Relaxed structures from a DFT study of these cases:
- the sublimation In2(C7H17N2O)2(Me)4(s) → In2(C7H17N2O)2(Me)4(g) (C7H17N2O has SMILES CN(C)CC([O-])CN(C)C); molecular crystal, 1 formula unit per primitive cell, an ordered model of a disordered crystal
- the sublimation 1/2 In2(C7H17N2O)2(Me)4(s) → InC9H23N2O(g) (C7H17N2O has SMILES CN(C)CC([O-])CN(C)C); molecular crystal, 1 formula unit per primitive cell, an ordered model of a disordered crystal
- gaseous In2(C7H17N2O)2(Me)4 in the saturated vapor over solid In2(C7H17N2O)2(Me)4 (C7H17N2O has SMILES CN(C)CC([O-])CN(C)C); molecular crystal, 1 formula unit per primitive cell, an ordered model of a disordered crystal
- gaseous InC9H23N2O in the saturated vapor over solid In2(C7H17N2O)2(Me)4 (C7H17N2O has SMILES CN(C)CC([O-])CN(C)C); molecular crystal, 1 formula unit per primitive cell, an ordered model of a disordered crystal
- gaseous In2(C7H17N2O)2(Me)4 (C7H17N2O has SMILES CN(C)CC([O-])CN(C)C); 1 formula unit per primitive cell, an ordered model of a disordered crystal
- gaseous InC9H23N2O, the monomer of In2(C7H17N2O)2(Me)4 (C7H17N2O has SMILES CN(C)CC([O-])CN(C)C); 1 formula unit per primitive cell, an ordered model of a disordered crystal

They can include metastable forms, forms that only their symmetry keeps from distorting, and reference structures, such as a clean host or a free molecule. Many lattices were held, and may come from another functional.

The crystal (InC9H23N2O), relaxed in rev-vdW-DF2 with the lattice free:
{"group": "P-1", "cell": {"a": 8.197, "b": 8.324, "c": 10.022, "alpha": 67.22, "beta": 87.04, "gamma": 84.44}, "sites": [["C", "2i", 0.019, 0.253, 0.301], ["C", "2i", 0.1789, 0.4788, 0.1438], ["C", "2i", 0.1878, 0.0637, 0.8708], ["C", "2i", 0.2132, 0.3774, 0.4011], ["C", "2i", 0.2529, 0.2195, 0.5417], ["C", "2i", 0.2593, 0.8887, 0.3181], ["C", "2i", 0.2933, 0.2886, 0.6564], ["C", "2i", 0.4064, 0.2228, 0.8896], ["C", "2i", 0.4189, 0.7156, 0.8077], ["H", "2i", 0.0021, 0.7813, 0.792], ["H", "2i", 0.0181, 0.1334, 0.3996], ["H", "2i", 0.081, 0.5831, 0.1403], ["H", "2i", 0.0843, 0.6536, 0.6914], ["H", "2i", 0.0957, 0.1556, 0.8968], ["H", "2i", 0.1101, 0.4645, 0.4201], ["H", "2i", 0.1285, 0.0112, 0.8023], ["H", "2i", 0.1409, 0.1469, 0.5785], ["H", "2i", 0.1597, 0.4383, 0.0537], ["H", "2i", 0.172, 0.8766, 0.408], ["H", "2i", 0.1896, 0.3806, 0.6671], ["H", "2i", 0.1907, 0.9319, 0.2169], ["H", "2i", 0.2238, 0.9547, 0.9726], ["H", "2i", 0.295, 0.7626, 0.8305], ["H", "2i", 0.2979, 0.5346, 0.1269], ["H", "2i", 0.3223, 0.4529, 0.369], ["H", "2i", 0.3225, 0.7589, 0.3389], ["H", "2i", 0.3239, 0.3283, 0.9059], ["H", "2i", 0.4018, 0.3643, 0.6174], ["H", "2i", 0.4093, 0.639, 0.7405], ["H", "2i", 0.433, 0.1196, 0.9967], ["H", "2i", 0.4767, 0.6307, 0.9105], ["H", "2i", 0.4781, 0.722, 0.1597], ["In", "2i", 0.4379, 0.0671, 0.3153], ["N", "2i", 0.177, 0.3278, 0.2811], ["N", "2i", 0.3328, 0.1502, 0.7978], ["O", "2i", 0.3843, 0.1108, 0.5197]]}

A free molecule (18 C, 46 H, 2 In, 4 N and 2 O atoms), relaxed in rev-vdW-DF2:
72
pbc="F F F"
H 0.81 2.788 -4.017
H -0.536 2.938 -2.868
H 0.5 4.362 -3.208
H 3.439 2.886 -1.521
H 2.871 4.327 -2.429
H 3.067 2.751 -3.26
H -3.219 4.218 1.191
H -3.914 2.605 1.57
H -3.011 2.842 0.059
H -2.79 2.524 3.667
H -2.055 4.136 3.397
H -1.018 2.713 3.751
H -0.81 -2.788 4.017
H 0.536 -2.938 2.868
H -0.5 -4.362 3.208
H -3.439 -2.886 1.521
H -2.871 -4.327 2.429
H -3.067 -2.751 3.26
H 3.219 -4.218 -1.191
H 3.914 -2.605 -1.57
H 3.011 -2.842 -0.059
H 2.79 -2.524 -3.667
H 2.055 -4.136 -3.397
H 1.018 -2.713 -3.751
H 1.792 3.209 0.015
H 0.802 4.484 -0.767
H 0.21 3.148 1.886
H -0.767 4.423 1.089
H -1.792 -3.209 -0.015
H -0.802 -4.484 0.767
H -0.21 -3.148 -1.886
H 0.767 -4.423 -1.089
H -1.124 2.885 -0.856
H 1.124 -2.885 0.856
H 3.237 -0.545 0.296
H 3.197 1.213 0.032
H 3.956 0.145 -1.188
H -0.849 0.638 -3.12
H -0.526 -1.109 -3.192
H 0.516 0.028 -4.101
H -3.237 0.545 -0.296
H -3.197 -1.213 -0.032
H -3.956 -0.145 1.188
H 0.849 -0.638 3.12
H 0.526 1.109 3.192
H -0.516 -0.028 4.101
N 1.388 2.841 -1.997
N -1.829 2.716 1.807
N -1.388 -2.841 1.997
N 1.829 -2.716 -1.807
O -0.063 1.314 -0.01
O 0.063 -1.314 0.01
C 0.494 3.257 -3.075
C 2.761 3.225 -2.315
C -3.053 3.119 1.12
C -1.925 3.043 3.227
C -0.494 -3.257 3.075
C -2.761 -3.225 2.315
C 3.053 -3.119 -1.12
C 1.925 -3.043 -3.227
C 0.971 3.383 -0.701
C -0.639 3.32 1.202
C -0.971 -3.383 0.701
C 0.639 -3.32 -1.202
C -0.282 2.69 -0.15
C 0.282 -2.69 0.15
C 3.13 0.237 -0.469
C -0.052 -0.117 -3.171
C -3.13 -0.237 0.469
C 0.052 0.117 3.171
In 1.165 0.045 -1.378
In -1.165 -0.045 1.378

A free molecule (18 C, 46 H, 2 In, 4 N and 2 O atoms), relaxed in rev-vdW-DF2:
72
pbc="F F F"
H 2.298 2.864 3.355
H 2.487 1.11 3.142
H 3.933 2.17 3.078
H 2.893 3.725 -0.116
H 4.164 3.753 1.152
H 2.513 4.351 1.511
H 4.086 -3.332 1.36
H 2.494 -4.142 1.168
H 2.59 -2.571 1.993
H 2.754 -4.304 -1.19
H 4.367 -3.525 -1.12
H 3.076 -2.846 -2.167
H -2.258 -2.838 -3.356
H -2.458 -1.088 -3.126
H -3.901 -2.154 -3.103
H -2.944 -3.74 0.091
H -4.186 -3.74 -1.207
H -2.532 -4.35 -1.534
H -2.452 4.124 -1.183
H -2.559 2.546 -1.992
H -4.054 3.335 -1.39
H -2.774 4.315 1.17
H -4.389 3.544 1.067
H -3.128 2.87 2.155
H 3.279 1.508 -0.466
H 4.392 1.128 0.889
H 3.344 -0.807 -1.189
H 4.457 -1.208 0.159
H -3.345 -1.532 0.455
H -4.385 -1.094 -0.939
H -3.411 0.83 1.192
H -4.449 1.21 -0.22
H 2.718 -0.483 1.79
H -2.576 0.468 -1.729
H -0.23 2.441 -2.052
H 1.463 2.61 -1.536
H 0.281 3.897 -1.149
H -0.513 2.743 3.127
H 0.147 1.083 3.221
H -1.565 1.33 2.805
H 0.252 -2.713 2.036
H -1.451 -2.766 1.527
H -0.324 -4.056 1.005
H -0.138 -0.849 -3.079
H 1.569 -1.196 -2.724
H 0.46 -2.533 -3.156
N 2.645 2.257 1.373
N 2.778 -2.499 -0.111
N -2.648 -2.256 -1.374
N -2.781 2.499 0.111
O 1.286 -0.073 0.348
O -1.298 0.012 -0.156
C 2.855 2.089 2.809
C 3.081 3.587 0.957
C 3.002 -3.167 1.169
C 3.274 -3.334 -1.203
C -2.829 -2.072 -2.812
C -3.106 -3.588 -0.984
C -2.974 3.156 -1.18
C -3.299 3.348 1.181
C 3.317 1.212 0.596
C 3.384 -1.166 -0.146
C -3.328 -1.213 -0.601
C -3.394 1.168 0.142
C 2.63 -0.154 0.728
C -2.598 0.135 -0.664
C 0.422 2.811 -1.247
C -0.552 1.738 2.682
C -0.42 -2.979 1.209
C 0.544 -1.578 -2.617
In -0.041 1.711 0.57
In 0.054 -1.731 -0.504

A free molecule (9 C, 23 H, 1 In, 2 N and 1 O atoms), relaxed in rev-vdW-DF2:
36
pbc="F F F"
H 3.209 1.051 0.998
H 2.481 -0.114 -0.139
H 2.951 1.518 -0.718
H 0.276 3.221 1.169
H 1.611 3.484 -0.003
H 1.973 3.003 1.686
H -0.26 -2.72 -2.799
H -1.515 -3.741 -2.024
H -0.371 -2.841 -1.004
H -3.377 -2.698 -2.977
H -2.349 -1.612 -3.97
H -3.585 -0.929 -2.863
H -1.383 0.966 4.31
H -1.68 1.953 2.851
H -0.243 2.266 3.88
H 2 -1.946 1.752
H 1.5 -2.029 3.463
H 2.733 -0.845 2.961
H -0.632 1.885 -0.445
H 0.701 1.489 -1.583
H -2.062 0.366 -1.695
H -0.696 -0.165 -2.734
H 0.573 -0.905 -0.79
O -0.929 -0.508 0.606
N 1.195 1.445 0.491
N -1.904 -1.694 -1.87
In 0.217 0.081 2.252
C 2.535 0.947 0.136
C 1.267 2.869 0.852
C -0.961 -2.796 -1.93
C -2.844 -1.735 -2.975
C -0.902 1.486 3.471
C 1.806 -1.351 2.655
C 0.229 1.219 -0.616
C -1.263 -0.391 -1.791
C -0.301 -0.228 -0.607

A free molecule (9 C, 23 H, 1 In, 2 N and 1 O atoms), relaxed in rev-vdW-DF2:
36
pbc="F F F"
H 3.429 -0.052 1.076
H 2.123 -1.238 0.814
H 3.31 -0.92 -0.493
H 2.027 2.477 -1.157
H 3.222 1.251 -1.698
H 3.409 2.051 -0.106
H -3.585 -2.12 -2.559
H -3.644 -3.541 -1.47
H -2.231 -3.3 -2.534
H -3.915 -2.238 0.497
H -3.951 -0.734 -0.486
H -2.774 -0.893 0.851
H 1.234 4.107 1.154
H -0.397 4.083 1.87
H -0.188 3.691 0.14
H 1.013 -0.684 3.203
H 0.651 0.719 4.245
H 2.267 0.558 3.514
H 0.438 0.921 -1.689
H 1.318 -0.641 -1.806
H -1.868 -0.212 -1.832
H -0.795 -1.606 -2.179
H 0.033 -1.462 0.208
O -0.917 0.377 0.518
N 1.862 0.615 -0.176
N -2.304 -2.058 -0.835
In 0.482 1.486 1.61
C 2.731 -0.461 0.333
C 2.676 1.655 -0.824
C -2.972 -2.785 -1.904
C -3.286 -1.448 0.057
C 0.261 3.595 1.138
C 1.194 0.39 3.349
C 0.838 0.074 -1.107
C -1.352 -1.093 -1.374
C -0.34 -0.565 -0.346
